Relaxed surfaces of Mn11Pd21 (P4/mmm)

Miller indices refer to the conventional cell with roughly a = 8.0 Å, c = 7.4 Å. A slab's termination, or an adsorbate's site, needn't be the most stable one. Unless it was free, the lattice is the bulk crystal's, which may come from another functional.

A (110) slab (22 Mn and 42 Pd atoms, net moment 45 μB), relaxed in r2SCAN with the first 32 atoms held:
64
Lattice="7.4698 0 0 0 11.2776 0 0 0 24.1536" pbc="T T F"
Pd 1.927 1.427 9.948
Pd 5.543 1.427 9.948
Pd 1.927 9.851 9.948
Pd 5.543 9.851 9.948
Pd 1.845 4.235 9.971
Pd 5.625 4.235 9.971
Pd 1.845 7.043 9.971
Pd 5.625 7.043 9.971
Pd 0 0 11.375
Pd 3.735 0 11.375
Mn 0 2.738 11.375
Mn 3.735 2.85 11.375
Mn 0 5.639 11.375
Pd 3.735 5.639 11.375
Mn 3.735 8.427 11.375
Mn 0 8.539 11.375
Pd 1.927 1.427 12.802
Pd 5.543 1.427 12.802
Pd 1.845 4.235 12.779
Pd 5.625 4.235 12.779
Pd 1.845 7.043 12.779
Pd 5.625 7.043 12.779
Pd 1.927 9.851 12.802
Pd 5.543 9.851 12.802
Mn 0 0 14.113
Mn 3.735 0 14.225
Pd 0 2.819 14.194
Mn 3.735 2.819 14.194
Mn 3.735 5.639 14.163
Pd 0 8.458 14.194
Mn 3.735 8.458 14.194
Mn 0 5.639 14.275
Pd 1.945 1.391 7.216
Pd 5.524 1.391 7.216
Pd 1.978 4.245 7.233
Pd 5.492 4.245 7.233
Pd 1.978 7.032 7.233
Pd 5.492 7.032 7.233
Pd 1.945 9.887 7.216
Pd 5.524 9.887 7.216
Mn 0 5.639 8.445
Mn 0 0 8.549
Mn 3.735 0 8.546
Pd 0 2.814 8.531
Mn 3.735 2.808 8.505
Pd 0 8.464 8.531
Mn 3.735 8.47 8.505
Mn 3.735 5.639 8.61
Pd 1.964 4.219 15.621
Pd 5.506 4.219 15.621
Pd 1.964 7.058 15.621
Pd 5.506 7.058 15.621
Pd 1.82 1.413 15.682
Pd 5.65 1.413 15.682
Pd 1.82 9.865 15.682
Pd 5.65 9.865 15.682
Mn 0 2.964 16.83
Mn 0 8.314 16.83
Mn 0 0 16.928
Pd 3.735 0 16.941
Pd 0 5.639 16.924
Mn 3.735 2.773 16.966
Pd 3.735 5.639 17.041
Mn 3.735 8.505 16.966

A (210) slab (33 Mn and 63 Pd atoms, net moment 68.6 μB), relaxed in r2SCAN with the first 40 atoms held:
96
Lattice="7.4698 0 0 0 17.8315 0 0 0 24.9826" pbc="T T F"
Mn 0 15.182 10.604
Pd 1.845 1.79 10.677
Pd 5.625 1.79 10.677
Mn 3.735 6.212 10.671
Mn 0 6.318 10.706
Pd 1.927 10.721 10.67
Pd 5.543 10.721 10.67
Mn 3.735 15.147 10.71
Pd 0 0 11.572
Mn 3.735 0 11.572
Pd 1.845 4.454 11.565
Pd 5.625 4.454 11.565
Pd 0 8.916 11.572
Pd 3.735 8.916 11.572
Pd 1.845 13.377 11.579
Pd 5.625 13.377 11.579
Mn 3.735 2.685 12.434
Mn 0 11.513 12.438
Mn 0 2.649 12.541
Pd 1.927 7.111 12.475
Pd 5.543 7.111 12.475
Mn 3.735 11.62 12.474
Pd 1.845 16.041 12.467
Pd 5.625 16.041 12.467
Pd 1.927 0.881 13.333
Pd 5.543 0.881 13.333
Pd 0 5.349 13.355
Mn 3.735 5.349 13.355
Pd 1.927 9.818 13.377
Pd 5.543 9.818 13.377
Mn 0 14.265 13.355
Pd 3.735 14.265 13.355
Pd 1.927 3.588 14.236
Pd 5.543 3.588 14.236
Mn 0 8.05 14.17
Pd 1.845 12.489 14.243
Pd 5.625 12.489 14.243
Mn 3.735 16.91 14.237
Mn 3.735 8.014 14.276
Mn 0 17.017 14.273
Mn 0 13.448 7.424
Pd 3.735 16.196 8.033
Pd 1.667 2.636 8.112
Pd 5.803 2.636 8.112
Mn 3.735 7.004 8.097
Pd 0 7.234 8.115
Pd 1.909 11.584 8.057
Pd 5.561 11.584 8.057
Pd 0 16.018 8.072
Mn 0 0.771 8.939
Mn 3.735 0.966 8.864
Pd 1.834 5.374 8.923
Pd 5.635 5.374 8.923
Mn 0 9.829 8.948
Mn 3.735 9.805 8.932
Pd 1.981 14.302 8.909
Pd 5.489 14.302 8.909
Pd 3.735 3.571 9.721
Pd 1.959 8.05 9.705
Pd 5.511 8.05 9.705
Mn 3.735 12.503 9.722
Mn 0 3.592 9.809
Pd 0 12.489 9.797
Pd 1.937 16.97 9.798
Pd 5.532 16.97 9.798
Pd 0 1.74 15.107
Pd 1.882 6.248 15.135
Pd 5.587 6.248 15.135
Mn 3.735 10.678 15.097
Pd 1.827 15.172 15.127
Pd 5.643 15.172 15.127
Pd 3.735 1.814 15.168
Pd 0 10.712 15.212
Mn 0 4.397 15.901
Mn 3.735 13.383 15.936
Pd 1.835 8.879 16.041
Pd 5.635 8.879 16.041
Mn 0 13.297 16.105
Pd 1.974 17.781 16.116
Pd 5.496 17.781 16.116
Mn 3.735 4.394 16.159
Mn 0 7.152 16.898
Pd 2.096 11.548 16.895
Pd 5.374 11.548 16.895
Pd 0 16.027 16.945
Pd 1.768 2.667 16.976
Pd 5.702 2.667 16.976
Pd 3.735 7.08 16.955
Mn 3.735 16.026 16.971
Mn 0 0.776 17.592
Mn 3.735 1.121 17.674
Pd 1.689 5.319 17.67
Pd 5.781 5.319 17.67
Mn 3.735 9.59 17.656
Pd 1.968 14.207 17.66
Pd 5.502 14.207 17.66

A (210) slab (33 Mn and 63 Pd atoms, net moment 68.5 μB), relaxed in r2SCAN with the first 32 atoms held:
96
Lattice="7.4698 0 0 0 17.8315 0 0 0 24.1239" pbc="T T F"
Pd 1.845 2.678 10.721
Pd 5.625 2.678 10.721
Pd 0 7.133 10.713
Mn 3.735 7.133 10.713
Pd 1.845 11.587 10.706
Pd 5.625 11.587 10.706
Pd 0 16.048 10.713
Pd 3.735 16.048 10.713
Mn 0 0.815 11.579
Mn 3.735 0.921 11.615
Pd 1.845 5.342 11.609
Pd 5.625 5.342 11.609
Mn 3.735 9.817 11.576
Pd 1.927 14.243 11.616
Pd 5.543 14.243 11.616
Mn 0 9.782 11.682
Mn 0 3.566 12.497
Pd 3.735 3.566 12.497
Pd 1.927 8.013 12.475
Pd 5.543 8.013 12.475
Pd 0 12.482 12.497
Mn 3.735 12.482 12.497
Pd 1.927 16.951 12.519
Pd 5.543 16.951 12.519
Mn 0 15.182 13.311
Pd 1.845 1.79 13.385
Pd 5.625 1.79 13.385
Mn 3.735 6.212 13.378
Mn 0 6.318 13.414
Pd 1.927 10.721 13.377
Pd 5.543 10.721 13.377
Mn 3.735 15.147 13.418
Pd 3.735 5.472 7.202
Pd 0 14.383 7.246
Pd 1.991 0.852 7.252
Pd 5.479 0.852 7.252
Pd 0 5.394 7.272
Pd 1.664 9.766 7.264
Pd 5.806 9.766 7.264
Mn 3.735 14.129 7.255
Mn 3.735 8.091 7.999
Pd 1.951 3.591 8.086
Pd 5.519 3.591 8.086
Mn 0 7.896 8.091
Pd 1.821 12.509 8.065
Pd 5.649 12.509 8.065
Mn 3.735 16.942 8.091
Mn 0 16.964 8.112
Pd 0 1.802 8.891
Mn 3.735 1.828 8.897
Pd 3.735 10.718 8.851
Pd 1.959 15.177 8.855
Pd 5.511 15.177 8.855
Pd 1.944 6.281 8.956
Pd 5.526 6.281 8.956
Mn 0 10.713 8.964
Mn 0 4.487 9.728
Pd 1.908 0.031 9.836
Pd 5.562 0.031 9.836
Mn 3.735 4.459 9.836
Pd 1.884 8.927 9.834
Pd 5.586 8.927 9.834
Mn 3.735 13.326 9.837
Mn 0 13.479 9.834
Pd 0 8.871 14.245
Mn 3.735 17.803 14.249
Pd 0 0.026 14.302
Pd 1.822 4.468 14.271
Pd 5.648 4.468 14.271
Pd 3.735 8.942 14.307
Pd 1.879 13.385 14.276
Pd 5.59 13.385 14.276
Mn 0 11.526 15.042
Mn 3.735 2.705 15.053
Pd 1.819 16.009 15.245
Pd 5.651 16.009 15.245
Mn 0 2.586 15.277
Pd 1.968 7.077 15.254
Pd 5.502 7.077 15.254
Mn 3.735 11.531 15.29
Pd 2.078 0.852 16.088
Pd 5.392 0.852 16.088
Pd 0 5.318 16.096
Mn 3.735 5.339 16.114
Pd 1.772 9.793 16.114
Pd 5.697 9.793 16.114
Pd 3.735 14.212 16.095
Mn 0 14.254 16.067
Mn 0 7.907 16.732
Pd 1.996 3.508 16.808
Pd 5.474 3.508 16.808
Mn 3.735 8.243 16.811
Pd 1.699 12.435 16.809
Pd 5.77 12.435 16.809
Mn 3.735 16.743 16.848
Mn 0 17.171 16.763

A (201) slab (33 Mn and 63 Pd atoms, net moment 68.3 μB), relaxed in r2SCAN with the first 40 atoms held:
96
Lattice="7.9745 0 0 0 16.9346 0 0 0 24.7818" pbc="T T F"
Mn 0 1.417 10.607
Pd 3.987 1.417 10.607
Pd 0 9.885 10.607
Mn 3.987 9.885 10.607
Mn 2.051 14.145 10.556
Mn 5.923 14.145 10.556
Mn 2.051 5.624 10.657
Mn 5.923 5.624 10.657
Pd 1.969 3.012 11.458
Pd 6.005 3.012 11.458
Pd 0 7.282 11.469
Pd 3.987 7.363 11.493
Pd 1.986 11.552 11.497
Pd 5.989 11.552 11.497
Pd 0 15.742 11.483
Pd 3.987 15.807 11.536
Mn 1.972 8.956 12.346
Mn 6.003 8.956 12.346
Mn 1.972 0.468 12.385
Mn 6.003 0.468 12.385
Pd 0 4.712 12.366
Pd 3.987 4.712 12.366
Mn 0 13.179 12.366
Pd 3.987 13.179 12.366
Pd 3.987 2.062 13.239
Pd 0 10.617 13.248
Pd 3.987 10.552 13.195
Pd 1.986 14.807 13.234
Pd 5.989 14.807 13.234
Pd 0 2.142 13.263
Pd 1.969 6.412 13.273
Pd 6.005 6.412 13.273
Mn 2.051 3.8 14.074
Mn 5.923 3.8 14.074
Mn 0 8.007 14.124
Pd 3.987 8.007 14.124
Pd 0 16.474 14.124
Mn 3.987 16.474 14.124
Mn 2.051 12.214 14.175
Mn 5.923 12.214 14.175
Mn 1.987 15.961 7.344
Mn 5.987 15.961 7.344
Pd 3.987 0.689 7.979
Pd 0 9.151 8.01
Pd 1.969 13.341 8.043
Pd 6.005 13.341 8.043
Pd 0 0.823 8.054
Pd 1.926 5.009 8.13
Pd 6.049 5.009 8.13
Pd 3.987 9.383 8.154
Mn 2.07 2.386 8.816
Mn 5.905 2.386 8.816
Pd 3.987 15 8.773
Pd 0 15.077 8.779
Mn 0 6.61 8.851
Pd 3.987 6.61 8.882
Mn 1.874 10.806 8.889
Mn 6.101 10.806 8.889
Pd 3.987 12.317 9.61
Pd 0 3.904 9.664
Pd 3.987 3.987 9.658
Pd 1.988 8.207 9.706
Pd 5.987 8.207 9.706
Pd 0 12.527 9.761
Pd 1.979 16.761 9.788
Pd 5.995 16.761 9.788
Pd 0 5.374 14.98
Pd 3.987 5.478 15.025
Pd 1.962 9.597 14.953
Pd 6.013 9.597 14.953
Pd 0 13.865 14.967
Pd 3.987 13.923 14.99
Pd 1.95 1.239 15.053
Pd 6.024 1.239 15.053
Mn 0 2.784 15.945
Pd 3.987 2.885 15.862
Mn 1.958 7.062 15.908
Mn 6.016 7.062 15.908
Mn 2.006 15.561 15.868
Mn 5.969 15.561 15.868
Pd 0 11.34 15.992
Pd 3.987 11.255 15.966
Pd 3.987 0.265 16.588
Pd 1.975 4.496 16.676
Pd 5.999 4.496 16.676
Pd 0 0.024 16.776
Pd 3.987 8.585 16.8
Pd 0 8.71 16.76
Pd 2.032 13.01 16.766
Pd 5.942 13.01 16.766
Mn 2.004 10.394 17.413
Mn 5.97 10.394 17.413
Mn 3.987 5.998 17.519
Pd 0 6.155 17.532
Mn 0 14.351 17.521
Pd 3.987 14.717 17.53

A (201) slab (33 Mn and 63 Pd atoms, net moment 68.5 μB), relaxed in r2SCAN with the first 32 atoms held:
96
Lattice="7.9745 0 0 0 16.9346 0 0 0 24.0222" pbc="T T F"
Pd 0 2.142 10.725
Pd 3.987 2.062 10.701
Pd 1.969 6.412 10.735
Pd 6.005 6.412 10.735
Pd 0 10.617 10.711
Pd 3.987 10.552 10.657
Pd 1.986 14.807 10.697
Pd 5.989 14.807 10.697
Mn 2.051 3.8 11.536
Mn 5.923 3.8 11.536
Mn 0 8.007 11.587
Pd 3.987 8.007 11.587
Mn 2.051 12.214 11.637
Mn 5.923 12.214 11.637
Pd 0 16.474 11.587
Mn 3.987 16.474 11.587
Pd 1.969 9.602 12.438
Pd 6.005 9.602 12.438
Pd 0 13.872 12.448
Pd 1.986 1.207 12.477
Pd 5.989 1.207 12.477
Pd 0 5.397 12.462
Pd 3.987 5.462 12.516
Pd 3.987 13.952 12.472
Mn 0 2.835 13.345
Pd 3.987 2.835 13.345
Pd 0 11.302 13.345
Pd 3.987 11.302 13.345
Mn 1.972 15.546 13.326
Mn 6.003 15.546 13.326
Mn 1.972 7.058 13.365
Mn 6.003 7.058 13.365
Pd 0 4.094 7.249
Pd 3.987 12.481 7.24
Pd 3.987 4.082 7.279
Pd 2.044 8.26 7.326
Pd 5.931 8.26 7.326
Pd 0 12.69 7.393
Pd 1.927 16.751 7.351
Pd 6.048 16.751 7.351
Mn 0 1.494 8.009
Mn 3.987 9.918 8.029
Pd 3.987 1.416 8.081
Pd 0 9.904 8.09
Mn 2.093 14.144 8.095
Mn 5.882 14.144 8.095
Mn 2.014 5.631 8.162
Mn 5.961 5.631 8.162
Pd 1.969 2.996 8.903
Pd 6.005 2.996 8.903
Pd 0 7.303 8.924
Pd 3.987 7.305 8.924
Pd 1.992 11.53 8.939
Pd 5.982 11.53 8.939
Pd 0 15.649 8.882
Pd 3.987 15.809 8.971
Pd 0 4.704 9.838
Mn 1.977 8.953 9.815
Mn 5.998 8.953 9.815
Pd 3.987 13.168 9.836
Mn 1.952 0.468 9.853
Mn 6.022 0.468 9.853
Pd 3.987 4.701 9.861
Mn 0 13.16 9.87
Pd 3.987 0.183 14.168
Pd 0 0.286 14.211
Pd 1.991 4.477 14.204
Pd 5.983 4.477 14.204
Pd 3.987 8.645 14.203
Pd 0 8.73 14.227
Pd 1.971 13.01 14.245
Pd 6.003 13.01 14.245
Mn 2.056 10.419 15.04
Mn 5.918 10.419 15.04
Mn 3.987 6.155 15.149
Mn 2.072 1.898 15.184
Mn 5.902 1.898 15.184
Pd 0 6.164 15.191
Mn 0 14.613 15.156
Pd 3.987 14.621 15.216
Pd 0 3.509 15.933
Pd 1.936 16.192 15.931
Pd 6.038 16.192 15.931
Pd 3.987 3.688 16.048
Pd 2.01 7.802 15.983
Pd 5.964 7.802 15.983
Pd 0 11.983 16.024
Pd 3.987 12.031 16.025
Pd 3.987 1.013 16.729
Mn 1.886 5.202 16.703
Mn 6.089 5.202 16.703
Mn 0 9.365 16.714
Pd 3.987 9.481 16.739
Mn 2.073 13.647 16.745
Mn 5.901 13.647 16.745
Pd 0 0.993 16.753
